Relaxed structures from a DFT study of N on O's site in a stack of orthorhombic Hf0.5Zr0.5O2 between TiN(111) electrodes

They can include metastable forms and reference structures, such as a clean host or a free molecule. Learned potentials proposed many of the starting structures, and made any amorphous part.

A periodic cell (Hf36N61O143Ti80Zr36, net moment 1 μB), relaxed in r2SCAN:
356
Lattice="15.1531 0 0 0 10.5307 0 -2.4378 1.1262 24.9902" pbc="T T T"
Ti 8.743 0.145 0.001
Ti 11.772 0.079 0.003
Ti 1.09 2.748 0.045
Ti 4.075 2.842 0.025
Ti 10.152 2.76 0.019
Ti 1.091 8.021 0.044
Ti 4.092 8.108 0.018
Ti 10.23 8.084 -0.002
Ti 2.66 0.165 0.083
Ti 2.65 5.425 0.075
N 10.213 6.291 1.001
N 1.107 1.017 1.146
N 10.245 1.016 1.089
N 13.25 1.049 1.098
N 4.143 1.075 1.128
N 7.173 1.081 1.052
N 2.593 3.668 1.144
N 5.637 3.717 1.078
N 8.685 3.692 1.063
N 11.719 3.659 1.068
N 14.735 3.663 1.105
N 1.108 6.285 1.145
N 4.134 6.336 1.126
N 7.165 6.341 1.066
N 13.235 6.294 1.075
N 2.597 8.935 1.149
N 8.686 8.934 1.07
N 11.737 8.912 1.097
N 14.748 8.932 1.129
N 5.646 8.978 1.099
Ti 10.208 4.575 2.244
Ti 8.684 7.183 2.23
Ti 2.612 1.94 2.341
Ti 5.646 1.948 2.272
Ti 8.679 1.925 2.269
Ti 11.733 1.925 2.276
Ti 14.739 1.911 2.326
Ti 1.11 4.549 2.332
Ti 13.237 4.532 2.281
Ti 4.134 4.567 2.328
Ti 7.175 4.551 2.257
Ti 2.611 7.2 2.344
Ti 5.65 7.218 2.266
Ti 11.728 7.188 2.266
Ti 14.739 7.168 2.328
Ti 1.096 9.82 2.334
Ti 4.148 9.832 2.327
Ti 7.175 9.824 2.265
Ti 10.208 9.828 2.303
Ti 13.24 9.795 2.3
N 5.656 0.192 3.517
N 8.699 0.173 3.504
N 11.726 0.162 3.534
N 7.176 2.809 3.499
N 10.211 2.799 3.509
N 13.229 2.797 3.546
N 5.652 5.45 3.513
N 8.699 5.437 3.486
N 11.719 5.426 3.511
N 7.183 8.072 3.5
N 10.212 8.054 3.507
N 2.612 0.163 3.575
N 14.739 0.167 3.572
N 1.096 2.797 3.58
N 4.129 2.803 3.558
N 2.613 5.427 3.578
N 14.738 5.427 3.563
N 1.095 8.061 3.58
N 4.132 8.063 3.556
N 13.225 8.056 3.551
Ti 7.188 1.021 4.714
Ti 8.704 3.685 4.711
Ti 7.174 6.303 4.705
Ti 10.206 6.326 4.743
Ti 8.697 8.944 4.72
Ti 1.11 1.036 4.844
Ti 4.126 1.04 4.793
Ti 13.205 1.022 4.805
Ti 10.209 1.057 4.757
Ti -0.42 3.682 4.787
Ti 2.629 3.687 4.832
Ti 5.646 3.668 4.756
Ti 11.707 3.679 4.782
Ti 1.118 6.302 4.84
Ti 4.126 6.297 4.804
Ti 13.2 6.287 4.79
Ti -0.418 8.948 4.798
Ti 2.63 8.945 4.826
Ti 5.662 8.945 4.757
Ti 11.707 8.939 4.797
N 5.698 1.935 5.937
N 8.698 1.912 5.926
N 10.204 4.53 5.936
N 7.188 4.569 5.87
N 5.67 7.198 5.935
N 8.693 7.175 5.925
N 10.192 9.801 5.939
N 7.18 9.857 5.906
N -0.437 1.917 6.009
N 2.636 1.889 6.019
N 11.718 1.945 5.969
N 4.158 4.533 5.998
N 1.102 4.558 6.011
N 13.18 4.584 6.003
N -0.441 7.182 5.999
N 2.628 7.156 6.006
N 11.71 7.206 5.969
N 1.091 9.821 6.01
N 4.159 9.807 5.963
N 13.17 9.849 6.012
Ti 7.226 2.859 7.009
Ti 5.731 5.418 7.007
Ti 8.684 5.386 7.039
Ti 7.196 8.11 6.99
Ti 5.646 10.729 7.025
Ti 8.693 10.677 7.046
Ti 10.213 2.749 7.114
Ti 1.092 2.81 7.147
Ti 4.211 2.78 7.145
Ti 13.249 2.861 7.104
Ti -0.463 5.417 7.118
Ti 11.629 5.493 7.087
Ti 10.208 8.025 7.115
Ti 1.08 8.073 7.148
Ti 4.196 8.085 7.116
Ti 13.239 8.124 7.101
Ti -0.488 10.681 7.13
Ti 11.611 10.766 7.108
Ti 2.654 5.366 7.19
Ti 2.673 10.61 7.183
O 5.822 9.007 8.138
O 5.845 3.675 8.189
O 7.173 6.348 8.154
O 1.204 1.105 8.355
O -0.561 3.518 8.445
O 8.704 3.616 8.417
O 1.146 6.391 8.374
O -0.576 8.782 8.435
O 4.24 0.934 8.483
O 9.927 1.012 8.484
O 9.968 6.254 8.457
O 8.703 8.814 8.462
Zr 2.677 2.258 9.551
Zr 10.442 4.466 9.586
Zr 0.715 4.729 9.595
Zr 2.613 7.543 9.576
Zr 10.451 9.747 9.584
Zr 0.702 9.988 9.587
Zr 8.083 1.833 9.72
Zr 13.113 1.729 9.847
Zr 4.938 4.433 9.842
Zr 8.088 7.117 9.787
Zr 4.838 9.661 9.791
Zr 13.075 7.017 9.854
O 6.651 0.585 10.597
O 6.641 3.157 10.707
O 11.737 3.199 10.706
O 6.629 5.842 10.68
O 6.611 8.438 10.706
O 11.702 8.455 10.722
O 11.702 0.558 10.816
O 11.69 5.818 10.824
O 1.77 0.725 11.007
O 1.39 3.28 10.976
O -0.832 5.559 11.042
O 1.756 5.984 11.039
O 1.325 8.561 11.026
O 4.013 2.922 11.14
O 9.206 3.111 11.061
O 9.155 5.767 11.052
O -0.823 10.811 11.074
O 9.165 11.017 11.052
O 3.955 8.175 11.234
O 9.172 8.36 11.184
O -1.105 2.811 11.429
O 14.009 8.059 11.452
O 4.369 5.436 11.633
O 4.361 10.72 11.577
Hf 7.736 4.462 11.941
Hf 7.737 9.744 11.945
Hf 5.536 1.799 12.012
Hf 5.505 7.082 12.025
Hf 10.564 1.837 12.052
Hf 12.888 4.408 12.067
Hf 10.564 7.071 12.108
Hf 12.888 9.673 12.064
Hf 0.478 1.795 12.21
Hf 2.701 4.448 12.187
Hf 0.462 7.065 12.228
Hf 2.701 9.71 12.171
O 6.861 0.636 13.217
O 6.451 3.317 13.247
O 6.892 5.93 13.249
O 11.539 3.213 13.298
O 11.868 5.838 13.34
O 11.514 8.502 13.304
O 6.456 8.559 13.256
O 11.894 11.124 13.316
O 1.437 3.159 13.473
O 1.762 5.793 13.506
O 1.43 8.425 13.498
O 1.762 11.06 13.494
O 8.889 3.989 13.608
O 9.505 1.318 13.734
O 8.843 9.253 13.747
O 9.507 6.602 13.82
O -0.608 1.27 13.911
O 4.522 1.41 13.899
O -1.23 3.963 13.852
O 3.772 3.956 13.934
O -0.625 6.536 13.923
O 4.529 6.68 13.925
O -1.256 9.228 13.87
O 3.778 9.232 13.937
Zr 12.907 2.203 14.635
Zr 7.89 2.285 14.604
Zr 5.465 4.867 14.55
Zr 7.829 7.51 14.564
Zr 12.88 7.455 14.641
Zr 5.464 10.138 14.554
Zr 10.489 10.112 14.598
Zr 2.841 2.168 14.738
Zr 10.421 4.772 14.696
Zr 2.842 7.442 14.747
Zr 0.394 4.792 14.77
Zr 0.391 10.057 14.76
O 6.864 0.843 15.843
O 6.435 3.488 15.845
O 6.871 6.099 15.846
O 6.475 8.752 15.845
O 11.876 0.867 15.896
O 11.62 3.517 15.88
O 11.877 6.133 15.918
O 11.526 8.764 15.883
O 1.766 0.863 16.015
O 1.446 3.494 16.037
O 1.769 6.139 16.025
O 1.434 8.759 16.049
N 8.976 2.956 16.206
O 8.876 8.12 16.336
O -1.185 2.824 16.41
O 4.441 5.445 16.359
O 9.488 5.53 16.407
O -1.225 8.081 16.416
O 4.442 10.713 16.359
O 9.492 10.72 16.371
O 3.82 2.812 16.468
O -0.611 5.461 16.494
O 3.833 8.09 16.465
O -0.623 10.721 16.491
Hf 5.514 1.902 17.093
Hf 10.49 1.951 17.113
Hf 7.848 4.487 17.108
Hf 5.518 7.159 17.096
Hf 10.523 7.207 17.136
Hf 7.824 9.81 17.115
Hf 12.882 4.548 17.185
Hf 2.819 4.553 17.225
Hf 2.817 9.815 17.223
Hf 12.859 9.809 17.175
Hf 0.432 1.907 17.267
Hf 0.425 7.181 17.273
O 6.508 3.251 18.401
O 11.509 3.297 18.438
O 6.84 5.917 18.435
O 6.487 8.532 18.413
O 11.515 8.557 18.444
O 6.841 11.169 18.435
O 1.755 5.83 18.531
O 11.876 5.926 18.458
O 1.764 11.098 18.526
O 11.889 11.17 18.48
O 1.448 3.203 18.596
O 1.451 8.468 18.6
O 4.454 1.359 18.794
O 4.44 6.625 18.775
O 9.489 1.409 18.882
O -1.252 3.989 18.928
O 3.839 3.971 18.934
O 8.829 4.021 18.95
O 9.5 6.668 18.896
O 3.831 9.242 18.94
O -1.245 9.254 18.914
O 8.839 9.286 18.889
O -0.606 1.362 19.02
O -0.612 6.624 19.021
Zr 7.844 2.24 19.731
Zr 12.862 2.253 19.713
Zr 5.475 4.887 19.656
Zr 10.487 4.909 19.693
Zr 7.839 7.493 19.69
Zr 12.866 7.527 19.719
Zr 5.454 10.16 19.673
Zr 10.478 10.169 19.698
Zr 2.889 2.172 19.771
Zr 0.393 4.823 19.795
Zr 2.899 7.436 19.776
Zr 0.393 10.09 19.786
O 1.71 0.962 21.047
O 6.429 3.553 21
O 11.413 3.549 21.061
O 4.214 5.776 21.113
O 1.718 6.224 21.061
O 6.777 6.157 21.098
O 11.89 6.181 21.075
O 6.423 8.795 21.061
O 11.442 8.826 21.058
O 4.194 11.036 21.132
O 6.745 11.433 21.095
O 11.908 11.454 21.101
O 1.409 3.602 21.247
O 1.4 8.863 21.247
O 8.918 8.205 21.341
O -1.265 2.979 21.415
O 3.864 3.084 21.443
O 9.412 5.622 21.395
O -1.253 8.244 21.414
O 3.858 8.336 21.448
O 9.422 10.917 21.366
O 8.843 2.926 21.484
O -0.708 5.528 21.498
O -0.695 10.794 21.497
Hf 7.895 9.811 22.113
Hf 0.286 1.951 22.17
Hf 5.34 1.997 22.207
Hf 7.878 4.621 22.163
Hf 2.857 4.746 22.232
Hf 0.282 7.2 22.186
Hf 5.356 7.23 22.21
Hf 2.835 9.976 22.22
Hf 10.488 2.016 22.265
Hf 12.797 4.639 22.27
Hf 10.471 7.266 22.268
Hf 12.819 9.894 22.256
O 12.202 3.041 23.63
O 4.6 5.684 23.614
O 11.071 5.66 23.601
O 12.224 8.314 23.629
O 10.966 10.953 23.635
O 4.734 11.068 23.648
O 6.34 3.048 23.667
O 1.631 5.748 23.672
O 1.631 11.027 23.663
O 7.767 10.995 23.77
O 0.199 3.046 23.858
O 0.21 8.323 23.86
Ti 10.781 3.931 24.921
Ti 4.727 4.011 24.923
Ti 9.316 6.501 24.921
Ti 6.191 6.575 24.925
Ti 10.841 9.203 24.939
Ti 4.68 9.281 24.923
Ti 3.206 1.296 24.985
Ti 12.322 1.295 24.97
Ti 3.221 6.591 24.967
Ti 12.338 6.568 24.958

A periodic cell (Hf36N61O143Ti80Zr36), relaxed in r2SCAN:
356
Lattice="15.1531 0 0 0 10.5307 0 -2.4378 1.1262 24.9902" pbc="T T T"
Ti 8.745 0.144 0.001
Ti 11.773 0.078 0.004
Ti 1.091 2.749 0.045
Ti 4.076 2.842 0.025
Ti 10.152 2.76 0.019
Ti 1.091 8.021 0.044
Ti 4.093 8.108 0.017
Ti 10.23 8.084 0.001
Ti 2.66 0.165 0.083
Ti 2.65 5.425 0.076
N 10.214 6.292 1.002
N 1.107 1.016 1.146
N 10.246 1.016 1.089
N 13.25 1.048 1.098
N 4.144 1.074 1.128
N 7.173 1.08 1.051
N 2.594 3.668 1.145
N 5.638 3.716 1.078
N 8.686 3.691 1.065
N 11.72 3.658 1.07
N 14.735 3.662 1.105
N 1.108 6.284 1.145
N 4.135 6.335 1.126
N 7.167 6.339 1.065
N 13.235 6.293 1.076
N 2.598 8.934 1.15
N 8.687 8.934 1.07
N 11.737 8.912 1.098
N 14.749 8.932 1.129
N 5.646 8.977 1.099
Ti 10.209 4.576 2.243
Ti 8.685 7.182 2.23
Ti 2.613 1.94 2.341
Ti 5.647 1.949 2.271
Ti 8.68 1.924 2.269
Ti 11.733 1.925 2.277
Ti 14.74 1.91 2.326
Ti 1.11 4.548 2.332
Ti 7.175 4.55 2.257
Ti 13.239 4.532 2.282
Ti 4.135 4.566 2.328
Ti 2.612 7.199 2.343
Ti 5.651 7.219 2.266
Ti 11.729 7.187 2.267
Ti 14.74 7.169 2.328
Ti 1.097 9.819 2.334
Ti 4.149 9.831 2.327
Ti 7.175 9.822 2.265
Ti 10.209 9.828 2.304
Ti 13.24 9.793 2.3
N 5.656 0.191 3.517
N 8.699 0.172 3.505
N 11.727 0.162 3.534
N 7.176 2.808 3.499
N 10.211 2.798 3.51
N 13.23 2.797 3.546
N 5.653 5.449 3.513
N 8.699 5.436 3.487
N 11.719 5.426 3.512
N 7.183 8.071 3.5
N 10.213 8.054 3.508
N 2.613 0.162 3.575
N 14.74 0.166 3.572
N 1.097 2.796 3.58
N 4.129 2.802 3.558
N 2.613 5.426 3.577
N 14.738 5.426 3.563
N 1.096 8.061 3.58
N 4.132 8.062 3.556
N 13.225 8.056 3.551
Ti 7.188 1.021 4.713
Ti 8.704 3.683 4.711
Ti 7.174 6.302 4.704
Ti 10.206 6.325 4.744
Ti 8.698 8.944 4.72
Ti 1.111 1.036 4.844
Ti 4.126 1.04 4.793
Ti 13.205 1.021 4.805
Ti 10.209 1.055 4.758
Ti -0.419 3.681 4.788
Ti 2.629 3.687 4.831
Ti 5.646 3.668 4.757
Ti 11.707 3.678 4.783
Ti 1.118 6.301 4.84
Ti 4.126 6.296 4.804
Ti 13.201 6.286 4.79
Ti -0.418 8.947 4.799
Ti 2.631 8.944 4.826
Ti 5.662 8.944 4.757
Ti 11.708 8.939 4.798
N 5.698 1.934 5.937
N 8.698 1.911 5.926
N 10.204 4.529 5.937
N 7.188 4.568 5.87
N 5.67 7.197 5.935
N 8.694 7.175 5.925
N 10.192 9.8 5.94
N 7.18 9.857 5.906
N -0.436 1.917 6.009
N 2.637 1.888 6.02
N 11.718 1.944 5.97
N 4.158 4.532 5.999
N 1.102 4.558 6.011
N 13.18 4.583 6.003
N -0.441 7.181 5.998
N 2.629 7.155 6.006
N 11.71 7.206 5.97
N 1.091 9.82 6.01
N 4.159 9.807 5.963
N 13.17 9.848 6.012
Ti 7.226 2.858 7.009
Ti 5.731 5.418 7.007
Ti 8.683 5.386 7.038
Ti 7.196 8.108 6.99
Ti 5.646 10.729 7.025
Ti 8.693 10.677 7.046
Ti 10.213 2.749 7.115
Ti 1.092 2.81 7.147
Ti 4.211 2.779 7.144
Ti 13.249 2.86 7.104
Ti -0.463 5.417 7.117
Ti 11.63 5.492 7.088
Ti 10.209 8.024 7.116
Ti 1.081 8.072 7.147
Ti 4.196 8.085 7.116
Ti 13.24 8.123 7.101
Ti -0.488 10.681 7.13
Ti 11.612 10.765 7.109
Ti 2.653 5.365 7.189
Ti 2.673 10.607 7.185
O 5.823 9.007 8.137
O 5.845 3.675 8.189
O 7.172 6.348 8.154
O 1.203 1.104 8.356
O -0.561 3.517 8.444
O 8.703 3.614 8.418
O 1.145 6.391 8.374
O -0.574 8.783 8.432
O 4.239 0.934 8.484
O 9.927 1.01 8.483
O 9.967 6.253 8.458
O 8.704 8.813 8.463
Zr 2.676 2.256 9.55
Zr 10.442 4.465 9.586
Zr 0.712 4.729 9.596
Zr 2.613 7.542 9.575
Zr 10.452 9.745 9.584
Zr 0.7 9.988 9.588
Zr 8.083 1.831 9.719
Zr 13.111 1.727 9.847
Zr 4.937 4.432 9.84
Zr 8.09 7.115 9.786
Zr 4.841 9.661 9.791
Zr 13.072 7.014 9.854
O 6.65 0.583 10.597
O 6.639 3.155 10.706
O 11.735 3.197 10.707
O 6.628 5.841 10.679
O 6.611 8.437 10.706
O 11.701 8.453 10.723
O 11.701 0.556 10.817
O 11.688 5.816 10.826
O 1.768 0.725 11.007
O 1.389 3.279 10.975
O -0.835 5.558 11.043
O 1.754 5.983 11.039
O 1.325 8.56 11.025
O 4.012 2.922 11.14
O 9.204 3.108 11.06
O 9.154 5.765 11.053
O -0.824 10.811 11.075
O 9.164 11.014 11.051
O 3.955 8.176 11.232
O 9.171 8.358 11.186
O -1.106 2.811 11.429
O 14.008 8.059 11.451
O 4.366 5.438 11.629
O 4.359 10.721 11.575
Hf 7.735 4.46 11.939
Hf 7.737 9.742 11.945
Hf 5.535 1.798 12.011
Hf 5.505 7.081 12.023
Hf 10.563 1.836 12.052
Hf 12.885 4.407 12.068
Hf 10.562 7.067 12.111
Hf 12.886 9.671 12.064
Hf 0.476 1.795 12.209
Hf 2.699 4.448 12.187
Hf 0.46 7.064 12.227
Hf 2.701 9.709 12.171
O 6.859 0.635 13.217
O 6.449 3.315 13.247
O 6.89 5.929 13.248
O 11.537 3.21 13.3
O 11.866 5.836 13.342
O 11.512 8.501 13.304
O 6.454 8.558 13.256
O 11.893 11.122 13.317
O 1.436 3.158 13.472
O 1.76 5.792 13.506
O 1.429 8.423 13.498
O 1.761 11.059 13.494
O 8.888 3.987 13.605
O 9.503 1.316 13.732
O 8.841 9.251 13.747
O 9.505 6.598 13.823
O -0.609 1.269 13.912
O 4.521 1.409 13.898
O -1.231 3.961 13.852
O 3.771 3.956 13.932
O -0.626 6.535 13.923
O 4.527 6.678 13.923
O -1.257 9.226 13.87
O 3.776 9.231 13.936
Zr 12.906 2.202 14.635
Zr 7.889 2.284 14.602
Zr 5.463 4.866 14.55
Zr 7.828 7.51 14.565
Zr 12.878 7.453 14.642
Zr 5.463 10.137 14.554
Zr 10.488 10.111 14.598
Zr 2.841 2.167 14.738
Zr 10.414 4.767 14.703
Zr 2.841 7.441 14.746
Zr 0.392 4.79 14.77
Zr 0.389 10.056 14.76
O 6.864 0.843 15.843
O 6.435 3.486 15.845
O 6.869 6.099 15.846
O 6.474 8.753 15.846
O 11.874 0.867 15.897
O 11.622 3.515 15.882
O 11.874 6.131 15.92
O 11.525 8.763 15.883
O 1.765 0.862 16.015
O 1.446 3.493 16.037
O 1.767 6.138 16.025
O 1.432 8.759 16.049
N 8.981 2.963 16.198
O 8.875 8.121 16.336
O -1.185 2.824 16.41
O 4.439 5.445 16.358
O 9.485 5.532 16.411
O -1.227 8.08 16.417
O 4.441 10.713 16.358
O 9.489 10.722 16.371
O 3.82 2.812 16.467
O -0.613 5.461 16.494
O 3.832 8.089 16.464
O -0.625 10.72 16.491
Hf 5.513 1.901 17.092
Hf 10.491 1.951 17.112
Hf 7.846 4.487 17.108
Hf 5.517 7.159 17.096
Hf 10.521 7.208 17.138
Hf 7.824 9.81 17.116
Hf 12.882 4.548 17.186
Hf 2.818 4.553 17.225
Hf 2.816 9.814 17.222
Hf 12.858 9.809 17.175
Hf 0.432 1.907 17.267
Hf 0.424 7.18 17.272
O 6.507 3.25 18.4
O 11.508 3.296 18.439
O 6.839 5.916 18.436
O 6.486 8.531 18.414
O 11.514 8.557 18.445
O 6.839 11.167 18.436
O 1.754 5.829 18.531
O 11.875 5.926 18.459
O 1.762 11.097 18.526
O 11.888 11.17 18.479
O 1.447 3.202 18.596
O 1.45 8.467 18.6
O 4.452 1.358 18.793
O 4.438 6.623 18.773
O 9.487 1.408 18.881
O -1.253 3.988 18.929
O 3.839 3.97 18.933
O 8.828 4.02 18.949
O 9.499 6.667 18.898
O 3.83 9.241 18.939
O -1.247 9.254 18.915
O 8.839 9.285 18.889
O -0.607 1.361 19.02
O -0.613 6.623 19.021
Zr 7.843 2.239 19.731
Zr 12.861 2.252 19.713
Zr 5.473 4.887 19.657
Zr 10.485 4.908 19.694
Zr 7.838 7.492 19.692
Zr 12.864 7.526 19.72
Zr 5.454 10.159 19.674
Zr 10.478 10.169 19.698
Zr 2.889 2.171 19.771
Zr 0.392 4.822 19.795
Zr 2.898 7.435 19.775
Zr 0.392 10.089 19.787
O 1.709 0.961 21.046
O 6.429 3.552 20.998
O 11.412 3.548 21.062
O 4.211 5.778 21.112
O 1.716 6.223 21.06
O 6.776 6.156 21.101
O 11.889 6.181 21.076
O 6.422 8.794 21.061
O 11.44 8.825 21.058
O 4.193 11.037 21.131
O 6.745 11.433 21.095
O 11.908 11.453 21.101
O 1.409 3.601 21.247
O 1.399 8.862 21.247
O 8.916 8.204 21.343
O -1.265 2.979 21.415
O 3.864 3.085 21.442
O 9.411 5.62 21.397
O -1.254 8.243 21.414
O 3.858 8.337 21.446
O 9.422 10.916 21.365
O 8.842 2.925 21.483
O -0.708 5.528 21.498
O -0.696 10.793 21.498
Hf 7.894 9.81 22.113
Hf 0.286 1.951 22.17
Hf 5.339 1.997 22.208
Hf 7.877 4.618 22.163
Hf 2.857 4.745 22.231
Hf 0.282 7.2 22.185
Hf 5.352 7.231 22.212
Hf 2.835 9.976 22.22
Hf 10.487 2.015 22.266
Hf 12.797 4.638 22.271
Hf 10.47 7.266 22.269
Hf 12.818 9.893 22.256
O 12.201 3.04 23.63
O 4.605 5.684 23.612
O 11.068 5.66 23.602
O 12.225 8.313 23.63
O 10.967 10.952 23.634
O 4.735 11.068 23.648
O 6.341 3.048 23.666
O 1.631 5.748 23.671
O 1.629 11.027 23.662
O 7.769 10.995 23.77
O 0.199 3.045 23.858
O 0.211 8.323 23.861
Ti 10.782 3.932 24.922
Ti 4.728 4.012 24.922
Ti 9.315 6.499 24.921
Ti 6.195 6.574 24.924
Ti 10.842 9.201 24.94
Ti 4.681 9.279 24.922
Ti 3.207 1.294 24.986
Ti 12.322 1.293 24.971
Ti 3.22 6.589 24.968
Ti 12.338 6.566 24.959
